Relaxed structures from a DFT study of interstitial H in amorphous InGaZnO4 of low density (4.75 g/cm³)

They can include metastable forms and reference structures, such as a clean host or a free molecule. Learned potentials proposed many of the starting structures, and made any amorphous part.

A periodic cell (Ga24HIn24O96Zn24, charge +1), relaxed in r2SCAN:
169
Lattice="13.7055 0 0 0 13.7055 0 0 0 13.7055" pbc="T T T"
O 2.211 12.706 0.008
Zn 12.085 11.404 0.074
In 6.907 1.439 0.164
O 7.513 8.252 0.197
Zn 1.078 10.873 0.272
O 13.01 1.018 0.43
Ga 7.611 6.424 0.407
Ga 3.142 8.331 0.389
O 4.88 7.994 0.708
In 3.97 11.505 0.754
O 10.341 11.589 0.782
Ga 10.348 7.514 0.893
O 8.527 0.455 1.009
Zn 3.704 2.095 0.983
O 6.272 5.276 0.985
O 11.788 6.338 0.994
In 0.054 6.995 1.108
O 5.856 10.691 1.053
In 10.271 4.417 1.164
O 2.527 9.977 1.181
In 1.007 0.165 1.334
O 9.147 6.156 1.338
O 2.143 7.106 1.283
O 5.521 2.275 1.388
O 13.528 12.024 1.388
Ga 6.401 8.975 1.568
Zn 12.147 1.929 1.819
O 8.682 3.116 1.909
O 2.151 1.796 2.003
Zn 4.99 6.467 1.951
Zn 6.741 3.742 2.097
O 10.633 8.718 2.187
O 13.556 8.754 2.282
O 11.729 3.683 2.359
In 9.769 10.586 2.42
Ga 9.079 1.432 2.559
O 7.848 9.809 2.573
O 3.933 12.446 2.639
O 0.521 5.786 2.831
O 10.798 0.92 2.917
Zn 1.659 9.194 2.917
O 3.785 5.364 2.954
Ga 2.265 6.34 3.044
O 6.032 7.78 3.035
Ga 12.088 8.777 3.38
O 1.237 13.411 3.445
In 13.364 11.83 3.473
O 13.258 1.927 3.639
In 13.302 4.168 3.654
O 11.683 10.612 3.689
Ga 2.573 12.168 3.841
Zn 5.358 12.907 3.797
O 6.322 3.93 3.917
In 1.651 1.729 4.026
O 2.546 7.894 3.981
O 1.41 10.788 3.979
O 8.159 1.031 4.146
Ga 7.557 10.326 4.279
O 9.147 11.419 4.295
Ga 11.871 0.984 4.456
Zn 4.776 4.853 4.496
O 1.435 3.715 4.647
O 5.356 0.896 4.742
O 6.568 11.834 4.739
Ga 5.891 7.898 4.853
O 12.329 12.981 4.884
O 11.873 8.077 4.991
In 6.853 2.424 5.11
O 12.221 4.915 5.246
Zn 10.9 11.68 5.184
H 8.364 4.532 5.29
In 8.173 13.058 5.348
O 3.316 12.642 5.447
O 8.743 3.668 5.503
O 7.268 9.032 5.497
O 5.679 6.263 5.675
O 4.655 8.97 5.713
Ga 4.106 0.611 6.014
O 2.59 1.688 5.979
O 11.282 1.788 6
In 10.735 3.8 6.015
In 12.921 6.748 6.011
In 2.753 8.266 6.073
O 3.914 4.318 6.207
O 1.231 6.832 6.237
Ga 2.251 3.575 6.298
O 9.927 12.632 6.599
Zn 6.01 9.909 6.813
Ga 3.045 11.569 6.979
O 6.425 2.585 7.128
Ga 4.658 5.785 7.127
O 2.048 10.001 7.074
O 7.372 13.411 7.321
Zn 10.87 0.483 7.41
O 4.769 11.257 7.417
O 4.546 0.232 7.729
O 3.431 6.977 7.748
O 1.331 4.069 7.791
O 10.574 4.832 7.827
Zn 8.773 11.962 8.007
O 13.035 6.479 8.09
O 7.211 10.803 8.132
Ga 5.905 12.489 8.107
Zn 7.604 1.435 8.188
In 1.469 6.15 8.231
O 1.991 12.465 8.233
O 9.53 1.614 8.414
Ga 5.442 3.124 8.588
Zn 9.664 3.509 8.748
O 5.27 4.968 8.687
In 2.744 0.71 8.77
O 0.778 1.316 8.972
Zn 0.205 3.094 9.044
Ga 11.813 5.571 9.058
In 1.512 10.496 9.082
O 11.621 13.487 9.116
O 3.884 2.467 9.337
Zn 13.615 13.452 9.641
O 6.72 2.331 9.795
O 12.502 4.056 9.891
Zn 7.804 10.246 9.931
O 9.198 11.729 9.851
O 5.974 12.706 9.947
O 3.383 10.57 9.951
O 13.395 11.432 9.97
Zn 10.252 0.875 10.152
O 2.117 6.033 10.211
O 0.73 8.86 10.191
In 11.207 11.707 10.22
In 4.144 5.665 10.358
O 8.657 8.507 10.391
O 11.209 6.614 10.466
O 9.409 3.585 10.571
O 11.435 9.671 10.74
Zn 4.226 12.13 10.731
O 3.247 0.098 10.768
O 5.149 7.376 10.874
Ga 10.328 8.205 10.974
Ga 7.998 2.622 11.132
Ga 13.245 9.851 11.128
In 4.283 9.263 11.224
Ga 7.045 13.401 11.227
O 8.593 0.774 11.296
In 4.421 2.049 11.348
Zn 11.24 3.432 11.311
O 6.418 9.769 11.293
Zn 1.391 7.389 11.405
O 11.461 1.569 11.474
O 0.424 0.075 11.636
In 7.098 7.807 11.623
O 4.68 4.125 11.667
Ga 2.152 0.214 12.245
O 5.832 0.715 12.235
O 7.514 5.942 12.327
O 2.719 8.475 12.345
O 11.357 12.682 12.264
Ga 12.542 0.513 12.425
In 11.872 6.137 12.456
O 4.447 11.22 12.455
O 7.687 12.209 12.482
Zn 6.157 4.591 12.74
O 0.049 6.891 12.699
O 7.428 3.098 12.774
O 10.461 7.768 12.782
O 3.005 1.724 12.908
O 13.368 10.302 12.877
Zn 6.408 10.853 12.917
O 11.107 4.306 12.975
In 9.435 12.953 13.226

A periodic cell (Ga24HIn24O96Zn24, charge +1), relaxed in HSE06:
169
Lattice="13.7055 0 0 0 13.7055 0 0 0 13.7055" pbc="T T T"
O 2.206 12.725 0.016
In 6.905 1.444 0.145
Zn 12.076 11.408 0.082
O 7.5 8.249 0.194
Zn 1.074 10.906 0.26
O 13.01 1.016 0.441
Ga 7.618 6.43 0.4
Ga 3.144 8.333 0.384
O 4.873 8.008 0.729
In 3.968 11.486 0.762
O 10.323 11.565 0.794
Ga 10.363 7.515 0.899
O 8.516 0.466 0.997
Zn 3.691 2.113 0.98
O 6.286 5.283 0.986
O 11.799 6.348 0.996
In 0.063 6.974 1.115
O 5.853 10.69 1.056
In 10.28 4.423 1.164
O 2.517 9.979 1.158
In 1 0.167 1.338
O 9.16 6.154 1.312
O 2.141 7.131 1.295
O 5.521 2.274 1.357
O 13.518 12.033 1.394
Ga 6.404 8.978 1.571
Zn 12.15 1.941 1.832
O 8.697 3.116 1.9
O 2.147 1.786 2.005
Zn 5.008 6.476 1.954
Zn 6.749 3.737 2.089
O 10.622 8.702 2.212
O 11.741 3.705 2.35
O 13.541 8.709 2.306
In 9.773 10.568 2.435
Ga 9.072 1.435 2.558
O 7.85 9.819 2.571
O 3.924 12.426 2.639
O 0.551 5.743 2.795
O 10.79 0.942 2.922
Zn 1.644 9.189 2.912
O 3.796 5.384 2.961
Ga 2.272 6.345 3.042
O 6.044 7.79 3.045
Ga 12.079 8.768 3.401
O 1.227 13.42 3.439
In 13.356 11.836 3.47
O 13.245 1.942 3.645
In 13.287 4.188 3.664
O 11.692 10.608 3.687
Ga 2.558 12.177 3.837
Zn 5.356 12.904 3.788
O 6.326 3.896 3.912
In 1.629 1.743 4.012
O 2.518 7.89 3.995
O 1.395 10.8 3.952
O 8.159 1.022 4.149
Ga 7.561 10.321 4.279
O 9.155 11.405 4.3
Ga 11.865 0.993 4.458
Zn 4.797 4.845 4.49
O 5.356 0.881 4.748
O 1.403 3.712 4.653
O 6.586 11.838 4.711
Ga 5.906 7.884 4.862
O 12.317 12.985 4.865
O 11.86 8.089 5.019
In 6.851 2.408 5.11
O 12.205 4.942 5.245
Zn 10.905 11.67 5.192
H 8.376 4.526 5.273
In 8.174 13.048 5.341
O 3.293 12.639 5.444
O 8.759 3.672 5.505
O 7.269 9.034 5.496
O 5.707 6.247 5.679
O 4.659 8.927 5.733
O 2.595 1.697 5.929
Ga 4.09 0.604 6.002
O 11.294 1.806 6.001
In 10.742 3.811 6.024
In 12.89 6.767 6.049
In 2.744 8.267 6.076
O 3.904 4.326 6.186
Ga 2.25 3.572 6.281
O 1.19 6.884 6.265
O 9.917 12.636 6.592
Zn 6.002 9.883 6.829
Ga 3.046 11.572 6.982
O 6.42 2.572 7.116
Ga 4.66 5.776 7.113
O 2.058 10.002 7.083
O 7.368 13.395 7.312
Zn 10.857 0.491 7.409
O 4.774 11.263 7.393
O 4.521 0.218 7.715
O 3.422 6.958 7.715
O 1.345 4.073 7.779
O 10.581 4.825 7.836
Zn 8.767 11.945 8.002
O 13.034 6.465 8.106
O 7.202 10.791 8.14
Ga 5.904 12.48 8.104
Zn 7.61 1.425 8.174
In 1.472 6.145 8.217
O 2.002 12.452 8.247
O 9.533 1.63 8.409
Ga 5.459 3.12 8.593
O 5.25 4.957 8.678
In 2.759 0.687 8.796
Zn 9.636 3.527 8.76
O 0.808 1.314 8.981
Zn 0.232 3.098 9.044
Ga 11.816 5.56 9.075
In 1.524 10.492 9.085
O 11.613 13.485 9.126
O 3.917 2.434 9.35
Zn 13.607 13.465 9.643
O 6.761 2.362 9.766
O 9.219 11.697 9.836
O 12.515 4.051 9.894
Zn 7.817 10.223 9.926
O 5.969 12.714 9.941
O 3.39 10.559 9.957
O 13.391 11.434 9.962
Zn 10.253 0.893 10.155
O 2.135 6.043 10.186
O 0.74 8.881 10.208
In 11.21 11.71 10.224
In 4.151 5.672 10.35
O 8.665 8.486 10.401
O 11.221 6.613 10.481
O 9.425 3.58 10.585
O 11.438 9.675 10.736
Zn 4.226 12.123 10.747
O 3.236 0.086 10.788
O 5.163 7.379 10.835
Ga 10.34 8.204 10.98
Ga 8.006 2.625 11.129
Ga 13.244 9.869 11.122
In 4.294 9.255 11.213
Ga 7.035 13.419 11.22
O 8.579 0.779 11.274
Zn 11.258 3.434 11.328
O 6.42 9.756 11.3
In 4.396 2.069 11.363
Zn 1.395 7.382 11.404
O 11.463 1.571 11.485
O 0.408 0.081 11.648
In 7.097 7.8 11.608
O 4.674 4.14 11.661
Ga 2.135 0.223 12.25
O 5.829 0.748 12.215
O 7.504 5.953 12.324
O 2.762 8.435 12.333
O 11.329 12.691 12.282
Ga 12.53 0.516 12.44
In 11.883 6.15 12.469
O 4.441 11.21 12.469
O 7.671 12.234 12.485
Zn 6.158 4.593 12.742
O 0.065 6.862 12.713
O 7.421 3.096 12.762
O 10.486 7.784 12.791
O 2.985 1.739 12.9
O 13.366 10.323 12.868
Zn 6.406 10.854 12.916
O 11.119 4.328 12.984
In 9.416 12.923 13.255

A periodic cell (Ga24HIn24O96Zn24, charge -1), relaxed in r2SCAN:
169
Lattice="13.7055 0 0 0 13.7055 0 0 0 13.7055" pbc="T T T"
O 2.345 12.848 0.018
In 6.963 1.539 0.082
O 7.527 8.279 0.174
O 13.095 0.905 0.411
Ga 7.643 6.449 0.369
Ga 3.149 8.25 0.39
O 4.892 7.939 0.687
Zn 0.647 10.213 0.699
O 10.32 11.7 0.71
Ga 10.365 7.548 0.779
In 3.841 11.456 0.763
O 8.552 0.525 0.944
O 6.326 5.281 0.947
O 11.79 6.36 0.924
Zn 3.714 2.083 0.98
O 5.765 10.649 1.035
In 10.348 4.451 1.112
In 0.081 6.843 1.089
O 2.472 9.85 1.215
O 5.543 2.365 1.276
O 9.191 6.189 1.274
O 2.166 6.983 1.257
In 1.061 0.038 1.366
O 13.511 11.91 1.402
Ga 6.385 8.972 1.544
Zn 12.262 1.904 1.764
O 8.728 3.163 1.8
Zn 5.035 6.432 1.941
O 10.669 8.823 1.999
O 2.232 1.671 2.059
O 11.942 3.715 2.129
Zn 6.786 3.754 2.082
O 13.596 8.785 2.099
In 9.722 10.662 2.316
Ga 9.132 1.487 2.49
O 7.84 9.816 2.537
O 3.84 12.261 2.713
O 10.856 0.98 2.831
O 3.84 5.309 2.927
O 0.536 5.766 2.876
Ga 2.307 6.259 3.042
O 6.058 7.768 3.011
Zn 1.676 9.099 3.012
Ga 12.082 8.83 3.232
In 13.253 11.858 3.492
O 1.178 13.341 3.493
O 13.299 1.891 3.62
O 11.575 10.622 3.649
In 13.291 4.113 3.69
O 6.363 3.905 3.905
Ga 2.455 12.021 3.892
O 2.611 7.812 3.985
O 1.226 10.688 3.986
O 8.313 1.183 4.128
In 1.71 1.649 4.071
O 9.033 11.602 4.129
Ga 7.571 10.363 4.244
Zn 5.04 12.749 4.183
H 9.559 4.117 4.332
Ga 11.838 1.051 4.44
Zn 4.856 4.878 4.498
O 1.453 3.655 4.604
Ga 5.945 7.923 4.833
O 12.005 8.003 4.779
O 5.7 0.749 4.895
O 6.483 11.708 4.901
O 12.232 13.015 4.866
Zn 10.726 11.812 5.093
In 7.124 2.62 5.216
O 12.29 4.814 5.318
In 7.928 13.204 5.282
O 3.336 12.536 5.382
O 7.33 9.044 5.459
O 4.686 9.017 5.635
O 5.735 6.307 5.681
In 10.443 3.855 5.809
In 12.94 6.673 5.93
O 2.813 1.792 5.959
O 11.291 1.861 5.967
O 3.785 4.585 6.106
In 2.793 8.334 6.091
O 1.237 6.949 6.248
Ga 4.571 1.187 6.264
Ga 2.256 3.632 6.256
O 9.787 12.75 6.504
O 8.476 3.021 6.739
Zn 6.037 10.046 6.691
O 5.714 2.541 6.909
Ga 3.075 11.69 7.004
Ga 4.651 5.89 7.106
O 2.077 10.073 7.063
Zn 10.86 0.544 7.349
O 7.278 13.513 7.327
O 4.745 11.211 7.528
O 4.446 0.114 7.738
O 10.571 4.808 7.705
O 1.353 4.12 7.758
O 3.449 7.078 7.789
Zn 7.74 1.564 7.985
O 13.015 6.493 8.03
Zn 8.752 12.129 7.996
O 7.234 10.895 8.093
Ga 5.887 12.494 8.138
In 1.448 6.207 8.205
O 1.924 12.495 8.263
Zn 9.462 3.47 8.477
O 9.621 1.441 8.557
Ga 5.403 3.185 8.607
O 5.26 5.025 8.646
In 2.732 0.735 8.768
O 0.78 1.361 8.899
Ga 11.761 5.528 8.924
Zn 0.193 3.134 8.97
In 1.516 10.483 9.062
O 11.729 13.447 9.052
O 3.869 2.496 9.363
Zn 13.686 13.428 9.548
O 6.83 2.423 9.57
O 9.217 11.778 9.825
O 12.527 4.099 9.855
Zn 7.801 10.312 9.887
O 3.339 10.601 9.999
O 13.439 11.4 9.995
O 5.955 12.696 9.98
In 11.242 11.701 10.132
Zn 10.363 0.855 10.184
O 2.115 6.033 10.176
O 0.735 8.834 10.19
In 4.149 5.751 10.312
O 8.647 8.551 10.322
O 9.42 3.631 10.361
O 11.202 6.617 10.353
O 11.443 9.658 10.619
O 3.251 0.154 10.781
O 5.171 7.441 10.842
Zn 4.187 12.166 10.76
Ga 10.327 8.2 10.853
Ga 8.051 2.659 10.991
Ga 13.237 9.826 11.116
Zn 11.188 3.463 11.177
In 4.283 9.306 11.246
Ga 7.021 13.452 11.219
O 8.586 0.804 11.325
O 6.435 9.832 11.289
In 4.359 2.129 11.375
Zn 1.399 7.374 11.386
O 0.46 0.127 11.557
O 11.424 1.612 11.576
O 4.703 4.203 11.606
In 7.117 7.877 11.601
O 5.822 0.819 12.184
O 11.386 12.707 12.18
Ga 2.156 0.281 12.261
O 7.534 6.005 12.28
In 11.881 6.144 12.336
O 2.748 8.408 12.343
Ga 12.597 0.528 12.38
O 4.415 11.214 12.464
O 7.646 12.274 12.499
O 7.455 3.157 12.621
Zn 6.192 4.639 12.678
O 0.077 6.814 12.677
O 10.472 7.772 12.669
O 2.944 1.853 12.899
O 11.05 4.354 12.859
O 13.225 10.185 12.892
Zn 6.371 10.917 12.931
In 9.438 13.058 13.119
Zn 12.069 11.497 13.697

A periodic cell (Ga24HIn24O96Zn24, charge -1), relaxed in HSE06:
169
Lattice="13.7055 0 0 0 13.7055 0 0 0 13.7055" pbc="T T T"
Zn 12.058 11.505 0
O 2.349 12.866 0.029
In 6.96 1.545 0.067
O 7.513 8.278 0.174
O 13.091 0.909 0.426
Ga 7.651 6.456 0.366
Ga 3.154 8.256 0.386
O 4.888 7.949 0.707
Zn 0.629 10.218 0.71
O 10.299 11.671 0.722
Ga 10.388 7.546 0.784
In 3.84 11.455 0.761
O 8.544 0.539 0.928
O 11.811 6.369 0.923
Zn 3.705 2.097 0.981
O 6.343 5.289 0.953
O 5.756 10.649 1.034
In 10.353 4.451 1.108
In 0.096 6.834 1.086
O 9.209 6.188 1.249
O 2.468 9.856 1.194
O 5.547 2.365 1.256
O 2.168 7.007 1.266
In 1.058 0.045 1.363
O 13.504 11.921 1.408
Ga 6.385 8.978 1.548
Zn 12.26 1.915 1.782
O 8.741 3.161 1.796
Zn 5.052 6.441 1.945
O 10.668 8.804 2.025
O 2.222 1.675 2.056
O 11.937 3.73 2.132
Zn 6.79 3.751 2.085
O 13.595 8.771 2.103
In 9.731 10.637 2.334
Ga 9.125 1.487 2.489
O 7.839 9.831 2.534
O 3.838 12.274 2.696
O 10.846 0.995 2.84
O 0.557 5.739 2.841
O 3.85 5.332 2.937
Ga 2.311 6.267 3.041
O 6.062 7.784 3.025
Zn 1.681 9.107 3.004
Ga 12.091 8.822 3.245
In 13.263 11.865 3.49
O 1.175 13.359 3.482
O 13.285 1.91 3.631
O 11.604 10.616 3.645
In 13.275 4.137 3.692
O 6.376 3.887 3.911
Ga 2.458 12.048 3.877
O 2.575 7.811 4.004
O 1.236 10.711 3.958
O 8.29 1.155 4.117
In 1.689 1.672 4.052
O 9.065 11.559 4.149
Ga 7.568 10.363 4.241
Zn 5.048 12.778 4.166
H 9.568 4.128 4.342
Ga 11.835 1.053 4.443
Zn 4.873 4.872 4.497
O 1.424 3.663 4.601
Ga 5.954 7.911 4.846
O 12.004 8.007 4.796
O 6.513 11.747 4.845
O 12.234 13.015 4.849
O 5.657 0.79 4.878
Zn 10.757 11.78 5.11
In 7.097 2.585 5.216
O 12.279 4.842 5.311
In 7.977 13.179 5.275
O 3.336 12.529 5.372
O 7.321 9.055 5.461
O 5.753 6.296 5.693
O 4.686 8.975 5.668
In 10.445 3.861 5.814
O 2.793 1.806 5.921
O 11.288 1.863 5.966
In 12.916 6.688 5.961
O 3.771 4.594 6.088
In 2.781 8.329 6.101
Ga 2.248 3.637 6.237
Ga 4.54 1.201 6.254
O 1.202 6.986 6.278
O 9.799 12.731 6.508
O 8.459 2.998 6.72
Zn 6.029 10.006 6.728
O 5.686 2.545 6.906
Ga 3.077 11.687 6.991
Ga 4.647 5.878 7.1
O 2.085 10.07 7.071
O 7.283 13.499 7.301
Zn 10.853 0.546 7.353
O 4.755 11.23 7.499
O 4.434 0.124 7.725
O 1.356 4.123 7.746
O 10.564 4.807 7.706
O 3.437 7.059 7.766
Zn 7.748 1.549 7.974
O 13.01 6.48 8.044
Zn 8.749 12.097 7.989
O 7.227 10.88 8.103
Ga 5.885 12.504 8.125
In 1.447 6.198 8.198
O 1.944 12.482 8.264
Zn 9.441 3.477 8.473
O 9.624 1.447 8.558
Ga 5.401 3.173 8.609
O 5.231 5.01 8.646
In 2.743 0.709 8.796
O 0.806 1.355 8.916
Ga 11.755 5.517 8.933
Zn 0.211 3.132 8.968
In 1.53 10.486 9.065
O 11.721 13.44 9.072
O 3.886 2.467 9.385
O 6.847 2.436 9.546
Zn 13.672 13.445 9.568
O 12.525 4.087 9.845
O 9.241 11.745 9.81
Zn 7.814 10.291 9.887
O 3.354 10.583 9.992
O 13.441 11.402 9.991
O 5.953 12.711 9.966
In 11.248 11.698 10.139
Zn 10.354 0.856 10.191
O 2.131 6.042 10.158
O 0.749 8.858 10.206
In 4.154 5.751 10.315
O 8.657 8.532 10.335
O 9.42 3.624 10.36
O 11.211 6.612 10.367
O 11.452 9.659 10.616
O 3.241 0.135 10.798
O 5.179 7.44 10.815
Zn 4.192 12.153 10.763
Ga 10.341 8.198 10.86
Ga 8.05 2.655 10.98
Ga 13.242 9.842 11.116
Zn 11.188 3.469 11.186
In 4.291 9.297 11.236
Ga 7.009 13.463 11.216
O 8.571 0.804 11.312
O 6.436 9.815 11.293
In 4.347 2.143 11.39
Zn 1.405 7.371 11.383
O 0.446 0.133 11.582
O 11.431 1.618 11.57
O 4.697 4.213 11.612
In 7.114 7.867 11.588
O 5.818 0.839 12.174
O 11.357 12.722 12.202
Ga 2.147 0.284 12.266
O 7.525 6.015 12.283
In 11.893 6.153 12.346
O 2.785 8.378 12.334
Ga 12.583 0.54 12.398
O 4.408 11.199 12.468
O 7.632 12.285 12.493
O 7.446 3.151 12.605
Zn 6.196 4.64 12.685
O 0.091 6.791 12.681
O 10.501 7.784 12.677
O 2.936 1.859 12.893
O 11.062 4.373 12.866
O 13.221 10.202 12.889
Zn 6.367 10.911 12.929
In 9.415 13.026 13.146

A periodic cell (Ga24HIn24O96Zn24, charge +1), relaxed in r2SCAN:
169
Lattice="13.7055 0 0 0 13.7055 0 0 0 13.7055" pbc="T T T"
In 6.926 1.426 0.027
Zn 12.079 11.411 0.032
O 7.488 8.184 0.18
Zn 1.083 10.914 0.252
O 13.101 1.054 0.351
Ga 7.622 6.352 0.357
Ga 3.134 8.355 0.438
O 10.302 11.526 0.703
O 4.855 7.96 0.807
In 3.981 11.516 0.791
O 8.566 0.509 0.928
O 6.267 5.207 0.921
Ga 10.354 7.487 0.877
Zn 3.733 2.046 0.966
O 11.786 6.295 0.988
In 10.343 4.416 1.111
O 5.851 10.623 1.062
In 0.044 6.956 1.176
O 2.51 10.002 1.197
O 5.563 2.253 1.287
O 9.153 6.119 1.292
In 1.027 0.176 1.366
O 2.13 7.173 1.391
O 13.499 12.049 1.369
Ga 6.399 8.9 1.562
Zn 12.25 1.96 1.748
O 8.751 3.15 1.914
Zn 5.004 6.367 1.922
Zn 6.793 3.677 2.03
O 2.243 1.749 2.068
O 10.589 8.668 2.203
O 11.832 3.703 2.289
O 13.5 8.727 2.304
In 9.722 10.551 2.361
Ga 9.167 1.438 2.479
O 7.83 9.682 2.588
O 3.862 12.441 2.643
O 10.898 0.928 2.781
O 0.547 5.808 2.945
Zn 1.598 9.173 2.926
O 3.774 5.36 2.982
Ga 2.288 6.391 3.139
O 6.101 7.601 3.065
Ga 12.035 8.772 3.408
In 13.258 11.838 3.437
O 1.183 13.415 3.483
O 13.332 1.925 3.62
In 13.334 4.128 3.692
O 11.577 10.607 3.668
Ga 2.467 12.104 3.812
O 6.34 3.816 3.877
O 1.266 10.763 3.949
In 1.753 1.683 4.106
O 2.595 7.969 4.058
O 9.022 11.516 4.148
Zn 5.069 12.831 4.119
O 8.433 1.139 4.175
Ga 7.508 10.348 4.234
Ga 11.883 1.017 4.386
Zn 4.741 4.586 4.408
O 1.458 3.66 4.701
O 6.457 11.724 4.793
O 12.244 12.993 4.835
O 5.81 0.761 4.918
Ga 6.202 7.618 4.855
O 11.909 8.077 5.029
Zn 10.753 11.76 5.091
In 7.216 2.563 5.184
O 12.16 4.89 5.214
O 3.385 12.534 5.31
In 7.945 13.135 5.269
O 7.238 9.022 5.468
O 6.364 5.988 5.842
O 11.299 1.811 5.928
H 7.158 5.438 5.937
O 3.002 1.895 5.951
In 10.66 3.806 6.036
In 12.926 6.69 6.011
O 3.867 4.768 6.081
O 4.864 7.916 6.158
In 2.722 8.177 6.164
Ga 4.689 1.146 6.313
Ga 2.359 3.714 6.303
O 1.257 6.71 6.266
O 8.616 3.597 6.363
O 9.779 12.657 6.505
Zn 6.085 9.674 6.898
Ga 3.124 11.618 6.888
O 5.951 2.426 7.005
O 2.157 9.974 7.022
Ga 4.737 6.099 7.1
Zn 10.772 0.492 7.298
O 4.799 11.011 7.311
O 7.271 13.334 7.332
O 4.475 13.664 7.686
O 1.434 4.053 7.828
O 10.611 4.81 7.859
Zn 8.748 11.965 7.972
O 13.018 6.476 8.093
O 3.36 6.932 8.054
Ga 5.881 12.278 8.095
O 1.993 12.412 8.139
Zn 7.511 1.326 8.178
O 7.227 10.71 8.155
O 9.438 1.532 8.333
In 1.395 6.115 8.337
Zn 9.243 3.554 8.406
Ga 5.42 3.26 8.611
O 5.327 5.087 8.59
In 2.74 0.647 8.695
O 0.788 1.291 8.852
Zn 0.24 3.074 9.031
In 1.569 10.49 9.028
O 11.603 13.498 9.035
Ga 11.797 5.53 9.06
O 3.909 2.416 9.252
O 6.822 2.491 9.598
Zn 13.584 13.462 9.551
O 9.188 11.741 9.823
O 12.615 4.091 9.922
O 13.408 11.445 9.896
O 5.965 12.631 9.923
Zn 10.246 0.966 10.038
Zn 7.851 10.252 9.975
O 3.411 10.621 9.965
In 4.088 5.81 10.209
O 0.781 8.889 10.194
In 11.209 11.74 10.166
O 9.43 3.566 10.308
O 2.03 5.978 10.33
O 8.687 8.507 10.408
O 11.258 6.631 10.465
O 3.195 0.127 10.739
O 11.449 9.703 10.716
O 5.161 7.439 10.844
Zn 4.217 12.19 10.78
Ga 8.048 2.672 11.027
Ga 10.37 8.213 10.973
Ga 13.267 9.902 11.077
O 8.55 0.806 11.192
Zn 11.199 3.462 11.172
In 4.303 9.317 11.247
Ga 7.031 13.415 11.157
In 4.312 2.1 11.31
O 6.453 9.797 11.335
O 0.392 0.121 11.541
O 11.387 1.59 11.459
O 4.693 4.175 11.464
Zn 1.398 7.421 11.46
In 7.111 7.818 11.619
O 5.8 0.784 12.095
Ga 2.092 0.233 12.221
O 11.367 12.7 12.235
O 7.513 5.928 12.265
Ga 12.531 0.558 12.368
In 11.925 6.131 12.435
O 2.767 8.48 12.381
O 4.46 11.266 12.488
O 7.636 12.31 12.512
Zn 6.138 4.586 12.608
O 7.445 3.117 12.668
O 0.081 6.899 12.771
O 10.512 7.78 12.781
O 13.393 10.348 12.832
O 2.96 1.742 12.899
O 11.071 4.318 12.874
Zn 6.424 10.888 12.948
In 9.455 12.964 13.177
O 2.185 12.731 13.689
